Relaxed structures from a DFT study of these cases:
- a Si dangling bond (backed by three O) with Sb in place of the Si near the interface of SiO2 on Si(001)
- a Si dangling bond (backed by three O) near the interface of SiO2 on Si(001)

They can include metastable forms and reference structures, such as a clean host or a free molecule. Learned potentials proposed many of the starting structures, and made any amorphous part.

A periodic cell (H5O86SbSi165, charge -2), relaxed in r2SCAN:
257
Lattice="12.1738 0 0 0 12.1738 0 -0.3008 0.1299 29.8115" pbc="T T T"
O 5.969 6.067 0.086
Si 9.358 11.251 0.116
O 3.805 1.394 0.186
Si 2.452 8.95 0.415
Si 2.26 0.921 0.544
O 10.415 10.087 0.471
Si 4.484 5.555 0.648
Si 11.729 7.678 0.634
Si 7.112 10.574 0.632
Si 5.28 1.923 0.697
Si 11.903 3.907 0.731
Si 7.452 6.611 0.682
Si 9.553 3.286 0.887
O 9.888 0.314 0.996
Si 2.318 10.985 1.684
Si 3.516 7.343 1.827
Si 6.109 0.087 1.927
Si 1.119 2.436 1.947
Si 7.197 8.592 1.927
Si 10.908 9.432 1.924
Si 8.411 4.963 2.041
Si 12.103 5.868 1.978
Si 4.82 3.737 2.071
Si 9.661 1.401 2.212
Si 4.167 11.565 3.148
Si 5.323 8.013 3.24
Si 0.508 10.422 3.163
Si 2.918 3.14 3.313
Si 1.757 6.646 3.256
Si 9.035 9.097 3.326
Si 7.807 0.695 3.43
Si 11.578 1.792 3.446
Si 6.639 4.29 3.416
Si 10.25 5.556 3.385
Si 1.121 8.554 4.542
Si 3.544 1.225 4.568
Si 5.99 6.187 4.649
Si 4.751 9.808 4.634
Si 10.88 3.683 4.696
Si 2.363 4.921 4.722
Si 8.436 10.967 4.669
Si 12.124 12.117 4.722
Si 7.205 2.486 4.794
Si 9.649 7.348 4.756
Si 1.777 0.617 6.022
Si 5.333 1.837 6.029
Si 4.198 5.535 6.042
Si 11.519 7.978 6.02
Si 2.928 9.16 5.977
Si 6.591 10.372 6.018
Si 10.258 11.564 6.049
Si 9.065 3.08 6.084
Si 0.524 4.311 6.055
Si 7.799 6.739 6.065
Si 9.666 1.235 7.401
Si 1.144 2.461 7.375
Si 4.776 3.684 7.378
Si 8.43 4.911 7.418
Si -0.074 6.146 7.391
Si 3.565 7.361 7.376
Si 7.203 8.566 7.409
Si 10.877 9.762 7.421
Si 2.358 10.972 7.377
Si 5.989 12.2 7.381
Si 7.822 0.644 8.743
Si 2.958 3.085 8.745
Si 1.749 6.737 8.748
Si 4.17 11.581 8.748
Si 11.492 1.866 8.75
Si 6.597 4.28 8.758
Si 10.271 5.529 8.754
Si 5.385 7.943 8.766
Si 9.039 9.151 8.775
Si 0.532 10.402 8.758
Si -0.073 0.06 10.123
Si 3.562 1.253 10.104
Si 7.23 2.468 10.123
Si 10.896 3.703 10.114
Si 2.369 4.911 10.117
Si 5.984 6.102 10.14
Si 9.637 7.314 10.141
Si 1.121 8.558 10.1
Si 4.782 9.772 10.123
Si 8.437 11.002 10.11
Si 1.747 0.669 11.49
Si 5.391 1.854 11.457
Si 9.06 3.112 11.47
Si 0.564 4.285 11.477
Si 4.166 5.505 11.527
Si 7.81 6.689 11.511
Si 11.478 7.936 11.463
Si 2.948 9.145 11.453
Si 6.608 10.402 11.468
Si 10.262 11.629 11.461
Si 6.001 0.056 12.832
Si 9.684 1.303 12.82
Si -0.034 6.113 12.816
Si 7.185 8.556 12.796
Si 10.834 9.774 12.785
Si 2.331 10.968 12.778
Si 1.184 2.494 12.899
Si 4.802 3.649 12.852
Si 8.443 4.88 12.919
Si 3.533 7.354 12.866
Si 8.986 9.206 14.138
Si 0.501 10.334 14.116
Si 4.144 11.557 14.138
Si 7.837 0.752 14.168
Si 11.497 1.903 14.223
Si 10.351 5.529 14.193
Si 5.373 7.99 14.185
Si 3.048 3.017 14.299
Si 6.574 4.242 14.281
Si 1.736 6.701 14.268
Si -0.098 12.165 15.447
Si 5.978 6.173 15.509
Si 9.721 7.412 15.459
Si 8.371 11.075 15.454
Si 3.593 1.109 15.633
Si 10.911 3.722 15.624
Si 2.501 4.896 15.62
Si 1.054 8.549 15.581
Si 4.776 9.797 15.575
Si 7.16 2.407 15.739
Si 7.945 6.593 16.672
Si 10.278 11.446 16.74
Si 1.788 0.104 16.821
Si 2.834 9.362 16.84
Si 6.441 10.95 16.796
Si 8.89 3.564 16.884
Si 0.657 4.329 16.909
Si 11.251 8.48 16.907
Si 5.553 1.079 16.983
Si 4.304 5.585 17.038
O 8.29 5.071 17.18
O 10.739 9.974 17.307
O 2.31 10.819 17.38
O 0.373 5.779 17.604
H 4.804 4.384 17.775
H 10.029 0.156 17.912
O 7.846 7.625 17.941
O 1.303 0.76 18.245
O 0.972 3.357 18.198
O 3.075 8.457 18.216
O 6.891 10.173 18.197
O 9.256 3.1 18.425
O 11.354 7.858 18.425
Si 4.147 7.315 18.676
Si 11.695 6.348 18.843
Si 7.031 8.689 18.829
Si 1.575 2.13 19.04
O 10.342 5.495 19.017
O 5.541 8.085 19.004
Si 4.586 1.405 19.147
O 3.182 2.277 19.233
Si 9.669 4.149 19.592
O 4.289 12.062 19.668
O 5.599 2.172 20.167
O 0.407 6.296 20.18
O 3.725 6.745 20.176
O 7.832 8.822 20.228
O 0.787 1.976 20.459
O 10.777 3.439 20.503
O 8.394 4.589 20.457
O 6.069 5.684 20.797
Sb 2.947 11.239 20.853
O 10.572 0.893 21.136
O 7.961 1.448 21.062
H 2.462 7.821 21.105
Si 11.534 2.209 21.184
O 8.731 11.143 21.153
Si 4.729 6.35 21.412
Si 6.505 2.005 21.489
Si 7.259 4.881 21.537
Si 9.092 0.454 21.647
Si 8.12 9.699 21.552
Si 0.543 6.93 21.651
O 1.727 8.033 21.698
O 4.2 10.033 21.703
O 6.709 3.479 22.141
O 11.341 7.657 22.061
O 3.168 0.423 22.225
O 5.133 7.663 22.249
O 4.005 5.242 22.337
O 6.733 9.822 22.359
O 9.204 9.025 22.526
O 5.785 1.022 22.566
O 0.802 5.675 22.639
Si 5.245 9.242 22.611
O 11.778 2.642 22.727
O 7.767 5.806 22.771
Si 4.269 1.111 23.168
O 3.913 2.687 23.187
O 9.967 4.554 23.205
Si 10.397 8.225 23.228
O 9.013 0.573 23.263
Si 3.887 4.228 23.594
Si 11.007 3.504 23.86
Si 8.949 5.631 23.862
O 9.743 7.017 24.094
Si 1.087 5.308 24.179
O 11.291 9.135 24.234
O 4.98 9.418 24.212
O 2.465 4.502 24.302
O 11.28 0.217 24.459
O 4.221 0.421 24.647
Si 9.839 0.935 24.595
O -0.085 4.328 24.733
O 5.056 4.512 24.686
O 10.115 2.517 24.773
O 1.141 6.675 25.022
O 1.675 11.961 24.957
O 4.782 7.045 25.15
O 8.388 5.101 25.27
Si 5.427 8.493 25.467
O 7.055 8.472 25.609
Si 0.205 12.144 25.609
Si 3.075 12.256 25.739
Si 11.17 9.363 25.846
O 9.048 0.436 25.887
Si 4.943 5.611 25.871
O 9.577 9.402 26.091
O -0.264 10.742 26.309
Si 1.121 7.368 26.482
O 2.261 8.515 26.503
O 0.306 1.309 26.554
O 11.863 8.122 26.64
Si 8.062 9.249 26.625
O 2.898 1.381 26.701
Si 7.746 5.069 26.75
O 3.309 10.992 26.713
O 3.677 5.225 26.773
O 6.282 5.75 26.751
O 7.449 10.74 26.801
O 4.818 8.965 26.895
O 7.44 3.545 27.172
Si 8.264 12.086 27.182
Si 3.321 9.474 27.266
Si 1.556 1.911 27.453
O 1.75 3.532 27.606
O 1.382 6.188 27.576
O 7.253 1.03 27.738
Si 2.474 4.989 27.819
O 8.731 5.87 27.756
O 8.158 8.46 28.025
Si 7.267 2.509 28.398
O 9.313 11.721 28.352
Si 8.732 7.143 28.806
O 3.01 9.388 28.846
O 1.271 1.186 28.87
H -0.171 4.271 29.131
O 5.87 2.604 29.222
H 6.038 10.502 29.188
O 8.544 2.792 29.333
O 3.152 5.152 29.277
O 10.266 7.425 29.309
O 0.663 8.454 29.789

A periodic cell (H5O86SbSi165), relaxed in r2SCAN:
257
Lattice="12.1738 0 0 0 12.1738 0 -0.3008 0.1299 29.8115" pbc="T T T"
O 0.978 8.327 0.007
O 5.979 6.068 0.105
Si 9.371 11.251 0.109
O 3.821 1.39 0.213
Si 2.472 8.952 0.412
Si 2.272 0.92 0.538
O 10.429 10.09 0.477
Si 4.49 5.55 0.643
Si 11.739 7.678 0.64
Si 7.126 10.567 0.628
Si 5.3 1.922 0.7
Si 11.917 3.913 0.732
Si 7.468 6.614 0.675
Si 9.57 3.284 0.895
O 9.888 0.304 1.014
Si 2.333 10.984 1.688
Si 3.528 7.34 1.828
Si 6.124 0.08 1.925
Si 1.125 2.435 1.945
Si 7.213 8.589 1.932
Si 10.917 9.436 1.925
Si 8.422 4.964 2.038
Si 12.112 5.869 1.989
Si 4.831 3.735 2.075
Si 9.672 1.395 2.22
Si 5.335 8.012 3.243
Si 0.522 10.422 3.167
Si 4.184 11.563 3.15
Si 2.926 3.141 3.316
Si 1.774 6.643 3.264
Si 9.048 9.097 3.331
Si 7.813 0.692 3.436
Si 11.592 1.786 3.449
Si 6.652 4.285 3.415
Si 10.255 5.557 3.389
Si 1.131 8.553 4.545
Si 3.553 1.223 4.566
Si 6 6.182 4.645
Si 4.76 9.807 4.632
Si 10.884 3.681 4.696
Si 2.372 4.919 4.725
Si 8.449 10.965 4.672
Si -0.041 12.115 4.726
Si 7.212 2.484 4.793
Si 9.659 7.347 4.761
Si 1.787 0.614 6.022
Si 5.338 1.839 6.025
Si 0.527 4.31 6.05
Si 4.208 5.533 6.042
Si 11.528 7.976 6.021
Si 2.936 9.161 5.975
Si 6.601 10.373 6.015
Si 10.267 11.562 6.049
Si 9.071 3.077 6.083
Si 7.807 6.741 6.062
Si 9.674 1.234 7.402
Si 1.148 2.46 7.373
Si 4.781 3.681 7.386
Si 8.434 4.909 7.417
Si -0.069 6.141 7.393
Si 3.571 7.359 7.38
Si 7.21 8.565 7.413
Si 10.884 9.762 7.42
Si 2.364 10.971 7.384
Si 5.991 12.199 7.384
Si 7.827 0.644 8.739
Si 11.498 1.863 8.748
Si 2.96 3.085 8.745
Si 6.604 4.279 8.762
Si 10.274 5.53 8.752
Si 1.756 6.733 8.751
Si 5.39 7.946 8.77
Si 9.047 9.152 8.774
Si 0.535 10.4 8.76
Si 4.176 11.579 8.753
Si -0.07 0.059 10.121
Si 3.565 1.252 10.097
Si 7.235 2.466 10.119
Si 10.899 3.701 10.109
Si 2.374 4.907 10.116
Si 5.987 6.102 10.135
Si 9.64 7.314 10.14
Si 1.126 8.555 10.097
Si 4.787 9.771 10.123
Si 8.439 11.002 10.105
Si 2.949 9.143 11.449
Si 1.749 0.668 11.488
Si 5.393 1.854 11.453
Si 9.064 3.112 11.47
Si 0.568 4.286 11.476
Si 4.17 5.505 11.525
Si 7.814 6.692 11.509
Si 11.482 7.937 11.464
Si 6.613 10.402 11.467
Si 10.263 11.631 11.46
Si 5.999 0.056 12.833
Si 9.683 1.303 12.822
Si -0.032 6.111 12.815
Si 7.189 8.557 12.799
Si 10.835 9.776 12.781
Si 2.333 10.966 12.776
Si 1.187 2.493 12.896
Si 4.806 3.648 12.856
Si 8.442 4.879 12.917
Si 3.533 7.356 12.864
Si 8.991 9.208 14.132
Si 0.504 10.334 14.107
Si 4.142 11.556 14.136
Si 7.834 0.757 14.162
Si 11.496 1.909 14.214
Si 10.35 5.528 14.184
Si 5.373 7.991 14.18
Si 3.049 3.021 14.294
Si 6.578 4.243 14.283
Si 1.737 6.702 14.261
Si 9.72 7.411 15.449
Si 8.369 11.079 15.447
Si -0.096 12.168 15.436
Si 5.974 6.177 15.508
Si 3.597 1.108 15.626
Si 10.911 3.725 15.625
Si 2.503 4.898 15.618
Si 1.053 8.549 15.575
Si 4.779 9.796 15.568
Si 7.155 2.408 15.739
Si 7.943 6.601 16.669
Si 10.281 11.45 16.734
Si 1.788 0.113 16.818
Si 2.834 9.357 16.836
Si 6.444 10.951 16.796
Si 8.888 3.563 16.89
Si 0.658 4.339 16.915
Si 11.251 8.471 16.905
Si 5.547 1.084 16.989
Si 4.302 5.586 17.04
O 8.285 5.071 17.146
O 10.737 9.97 17.271
O 2.309 10.821 17.343
O 0.377 5.795 17.59
H 4.798 4.365 17.743
H 10.036 0.161 17.905
O 7.854 7.639 17.927
O 1.304 0.769 18.233
O 0.973 3.356 18.185
O 3.075 8.448 18.201
O 6.897 10.177 18.188
O 9.246 3.102 18.424
O 11.347 7.858 18.419
Si 4.152 7.317 18.683
Si 11.695 6.347 18.844
Si 7.038 8.695 18.831
Si 1.579 2.134 19.041
O 10.347 5.484 18.986
O 5.546 8.091 18.978
Si 4.58 1.397 19.163
O 3.186 2.287 19.213
Si 9.675 4.148 19.596
O 4.26 12.055 19.653
O 5.603 2.158 20.166
O 0.405 6.294 20.176
O 3.737 6.746 20.175
O 7.838 8.828 20.225
O 0.795 1.977 20.455
O 10.791 3.439 20.488
O 8.404 4.602 20.454
O 6.079 5.693 20.793
Sb 2.941 11.236 20.884
O 10.58 0.895 21.128
O 7.97 1.45 21.057
H 2.471 7.823 21.106
O 8.739 11.145 21.147
Si 11.54 2.21 21.186
Si 4.74 6.352 21.418
Si 6.516 2.004 21.491
Si 7.266 4.887 21.538
Si 9.1 0.455 21.646
Si 0.55 6.933 21.65
Si 8.13 9.703 21.555
O 1.725 8.045 21.68
O 4.212 10.04 21.713
O 6.714 3.482 22.13
O 11.346 7.653 22.059
O 3.182 0.437 22.226
O 5.138 7.669 22.248
O 4.019 5.242 22.34
O 6.743 9.823 22.359
O 9.216 9.027 22.523
O 5.798 1.022 22.57
O 0.825 5.68 22.635
Si 5.256 9.246 22.62
O 11.785 2.647 22.723
O 7.773 5.807 22.774
Si 4.284 1.117 23.176
O 3.93 2.691 23.193
O 9.976 4.558 23.202
Si 10.406 8.226 23.229
O 9.023 0.577 23.261
Si 3.901 4.231 23.601
Si 11.016 3.51 23.859
Si 8.959 5.634 23.861
O 9.748 7.021 24.097
Si 1.102 5.312 24.177
O 11.301 9.134 24.235
O 4.995 9.418 24.221
O 2.481 4.508 24.311
O 11.288 0.219 24.462
Si 9.849 0.94 24.593
O 4.234 0.422 24.652
O -0.073 4.333 24.729
O 5.071 4.515 24.692
O 10.126 2.522 24.773
O 1.153 6.677 25.023
O 1.686 11.967 24.96
O 4.794 7.046 25.166
O 8.402 5.102 25.272
Si 5.44 8.495 25.477
O 7.068 8.469 25.624
Si 0.214 12.144 25.609
Si 3.086 12.26 25.741
Si 11.184 9.364 25.845
O 9.053 0.446 25.888
Si 4.958 5.61 25.879
O 9.591 9.406 26.099
O -0.251 10.742 26.312
Si 1.131 7.369 26.482
O 2.272 8.517 26.514
O 0.313 1.307 26.561
O 11.874 8.124 26.647
Si 8.077 9.253 26.628
O 2.909 1.384 26.707
Si 7.763 5.069 26.749
O 3.316 10.999 26.723
O 3.696 5.22 26.789
O 6.296 5.744 26.765
O 7.461 10.742 26.815
O 4.831 8.971 26.905
O 7.469 3.546 27.186
Si 8.277 12.09 27.18
Si 3.333 9.479 27.264
Si 1.563 1.913 27.448
O 1.754 3.533 27.619
O 1.395 6.192 27.583
O 7.268 1.027 27.76
Si 2.483 4.989 27.818
O 8.747 5.871 27.762
O 8.178 8.471 28.038
Si 7.289 2.509 28.404
O 9.329 11.729 28.355
Si 8.747 7.146 28.798
O 1.284 1.191 28.876
O 3.024 9.393 28.853
H -0.159 4.285 29.134
O 5.897 2.612 29.242
H 6.036 10.483 29.197
O 3.153 5.147 29.289
O 10.276 7.418 29.33
O 8.565 2.787 29.351

A periodic cell (H5O86SbSi165), relaxed in HSE06:
257
Lattice="12.1738 0 0 0 12.1738 0 -0.3008 0.1299 29.8115" pbc="T T T"
O 0.972 8.328 0.039
O 5.981 6.078 0.134
Si 9.374 11.262 0.132
O 3.824 1.378 0.251
Si 2.465 8.955 0.428
O 10.437 10.114 0.513
Si 2.273 0.92 0.567
Si 5.303 1.916 0.72
Si 4.491 5.556 0.652
Si 7.467 6.621 0.699
Si 11.731 7.684 0.663
Si 7.133 10.57 0.655
Si 11.912 3.914 0.768
Si 9.567 3.295 0.93
O 9.872 0.327 1.025
Si 2.331 10.982 1.71
Si 3.525 7.343 1.84
Si 10.916 9.441 1.949
Si 6.123 0.077 1.95
Si 1.123 2.435 1.97
Si 12.106 5.875 2.012
Si 7.212 8.594 1.955
Si 4.829 3.738 2.081
Si 8.419 4.974 2.065
Si 9.665 1.401 2.243
Si 0.524 10.42 3.188
Si 4.182 11.561 3.167
Si 2.927 3.144 3.328
Si 1.773 6.645 3.277
Si 5.33 8.013 3.256
Si 6.645 4.287 3.428
Si 10.253 5.562 3.41
Si 9.046 9.097 3.351
Si 7.81 0.691 3.457
Si 11.59 1.783 3.465
Si 3.551 1.224 4.573
Si 1.132 8.552 4.559
Si 4.757 9.806 4.645
Si 10.881 3.681 4.704
Si 2.37 4.92 4.735
Si 5.995 6.183 4.654
Si 8.446 10.964 4.686
Si -0.045 12.112 4.74
Si 7.207 2.486 4.804
Si 9.656 7.349 4.779
Si 1.785 0.615 6.027
Si 5.333 1.838 6.031
Si 4.205 5.534 6.049
Si 11.528 7.977 6.031
Si 2.934 9.16 5.985
Si 6.598 10.372 6.024
Si 9.068 3.078 6.088
Si 0.524 4.31 6.054
Si 7.801 6.741 6.069
Si 10.263 11.561 6.059
Si 9.669 1.234 7.404
Si 1.144 2.46 7.373
Si 4.777 3.681 7.388
Si 8.43 4.909 7.418
Si -0.072 6.139 7.396
Si 3.567 7.358 7.385
Si 7.205 8.563 7.417
Si 10.881 9.761 7.426
Si 2.36 10.971 7.387
Si 5.986 12.199 7.386
Si 7.822 0.644 8.737
Si 11.494 1.864 8.745
Si 2.956 3.084 8.742
Si 1.752 6.731 8.749
Si 6.6 4.277 8.759
Si 10.27 5.529 8.75
Si 5.387 7.944 8.77
Si 9.043 9.149 8.774
Si 0.532 10.402 8.76
Si 4.172 11.579 8.751
Si -0.076 0.061 10.115
Si 3.56 1.252 10.092
Si 7.23 2.465 10.113
Si 10.894 3.699 10.103
Si 2.37 4.905 10.11
Si 5.983 6.098 10.13
Si 9.636 7.312 10.134
Si 1.121 8.554 10.089
Si 4.783 9.771 10.116
Si 8.434 11.002 10.098
Si 5.388 1.853 11.443
Si 2.944 9.142 11.437
Si 10.258 11.632 11.45
Si 1.743 0.669 11.478
Si 9.059 3.111 11.46
Si 0.563 4.283 11.466
Si 4.165 5.502 11.515
Si 7.81 6.687 11.5
Si 11.477 7.935 11.453
Si 6.608 10.403 11.456
Si 5.996 0.056 12.818
Si 9.677 1.303 12.809
Si 4.799 3.646 12.843
Si -0.038 6.109 12.798
Si 3.528 7.354 12.847
Si 7.183 8.556 12.779
Si 10.831 9.775 12.764
Si 2.326 10.965 12.758
Si 1.181 2.492 12.885
Si 8.436 4.874 12.905
Si 7.828 0.758 14.147
Si 8.984 9.21 14.107
Si 0.5 10.331 14.086
Si 4.137 11.557 14.111
Si 11.49 1.907 14.198
Si 10.345 5.523 14.165
Si 1.732 6.7 14.238
Si 5.368 7.989 14.156
Si 3.042 3.021 14.28
Si 6.57 4.239 14.267
Si 9.713 7.411 15.416
Si 8.367 11.078 15.423
Si -0.101 12.162 15.413
Si 5.968 6.176 15.482
Si 4.772 9.798 15.534
Si 3.592 1.103 15.602
Si 10.906 3.723 15.607
Si 2.495 4.901 15.598
Si 1.051 8.545 15.55
Si 7.143 2.405 15.724
Si 7.938 6.605 16.637
Si 10.279 11.439 16.71
Si 1.785 0.104 16.791
Si 2.836 9.353 16.806
Si 6.436 10.948 16.76
Si 8.877 3.567 16.865
Si 0.654 4.331 16.899
Si 11.246 8.461 16.871
Si 5.534 1.071 16.97
Si 4.299 5.584 17.011
O 8.281 5.076 17.106
O 10.737 9.958 17.234
O 2.309 10.814 17.308
O 0.368 5.775 17.591
H 4.789 4.359 17.707
H 10.038 0.14 17.886
O 7.852 7.645 17.89
O 6.881 10.171 18.148
O 1.303 0.759 18.203
O 0.99 3.337 18.151
O 3.089 8.439 18.161
O 9.219 3.11 18.401
O 11.332 7.843 18.38
Si 4.158 7.311 18.656
Si 11.676 6.342 18.828
Si 7.037 8.696 18.798
O 5.553 8.079 18.949
Si 1.577 2.118 19.017
O 10.332 5.477 18.976
Si 4.572 1.368 19.157
O 3.183 2.262 19.202
Si 9.659 4.142 19.578
O 4.239 12.036 19.66
O 3.746 6.744 20.149
O 5.607 2.115 20.154
O 0.371 6.306 20.167
O 7.837 8.843 20.187
O 0.779 1.964 20.422
O 10.776 3.414 20.451
O 8.403 4.595 20.453
O 6.089 5.702 20.79
Sb 2.936 11.232 20.91
O 10.571 0.885 21.127
O 7.963 1.434 21.084
H 2.459 7.82 21.065
Si 11.53 2.199 21.16
O 8.733 11.139 21.153
Si 4.739 6.348 21.399
Si 6.504 1.988 21.489
Si 7.262 4.878 21.532
Si 8.12 9.694 21.533
Si 0.538 6.956 21.631
O 1.713 8.064 21.626
Si 9.099 0.443 21.66
O 4.197 10.038 21.741
O 6.693 3.475 22.102
O 11.345 7.679 22.058
O 3.181 0.43 22.246
O 5.112 7.66 22.245
O 4.021 5.227 22.305
O 6.732 9.799 22.33
O 9.198 9.009 22.5
O 5.784 1.029 22.583
O 0.83 5.715 22.621
Si 5.249 9.231 22.622
O 11.778 2.651 22.69
O 7.764 5.774 22.783
Si 4.274 1.122 23.192
O 3.915 2.692 23.201
O 9.974 4.554 23.202
Si 10.388 8.227 23.221
O 9.041 0.558 23.274
Si 3.899 4.239 23.581
Si 11.023 3.507 23.838
Si 8.956 5.622 23.864
O 9.735 7.015 24.075
Si 1.103 5.328 24.155
O 11.266 9.137 24.238
O 5.015 9.402 24.225
O 2.483 4.533 24.284
O 11.301 0.224 24.483
Si 9.861 0.939 24.603
O 4.226 0.436 24.672
O -0.061 4.333 24.693
O 5.067 4.532 24.667
O 10.142 2.52 24.758
O 1.153 6.68 25.018
O 1.688 11.97 24.984
O 4.791 7.05 25.197
O 8.418 5.102 25.286
Si 5.44 8.497 25.496
Si 0.218 12.139 25.632
O 7.063 8.48 25.66
Si 11.177 9.355 25.849
Si 3.084 12.265 25.763
O 9.07 0.458 25.904
Si 4.957 5.6 25.875
O 9.591 9.392 26.127
O -0.254 10.73 26.313
Si 1.136 7.366 26.476
O 2.27 8.516 26.523
O 0.318 1.291 26.597
O 11.879 8.117 26.638
O 2.908 1.382 26.734
Si 8.078 9.26 26.657
O 3.309 11.001 26.739
Si 7.769 5.07 26.758
O 3.705 5.183 26.785
O 6.297 5.724 26.753
O 7.48 10.755 26.831
O 4.82 8.984 26.915
O 7.483 3.553 27.212
Si 8.296 12.101 27.197
Si 3.322 9.482 27.276
Si 1.565 1.909 27.476
O 1.755 3.529 27.642
O 1.411 6.184 27.568
O 7.293 1.04 27.777
Si 2.493 4.982 27.819
O 8.735 5.889 27.773
O 8.174 8.482 28.067
Si 7.299 2.517 28.428
O 9.335 11.733 28.378
Si 8.742 7.154 28.816
O 1.291 1.197 28.906
O 3.008 9.395 28.863
H -0.167 4.281 29.17
H 6.042 10.487 29.227
O 5.904 2.595 29.263
O 3.166 5.165 29.284
O 8.561 2.813 29.384
O 10.266 7.423 29.357
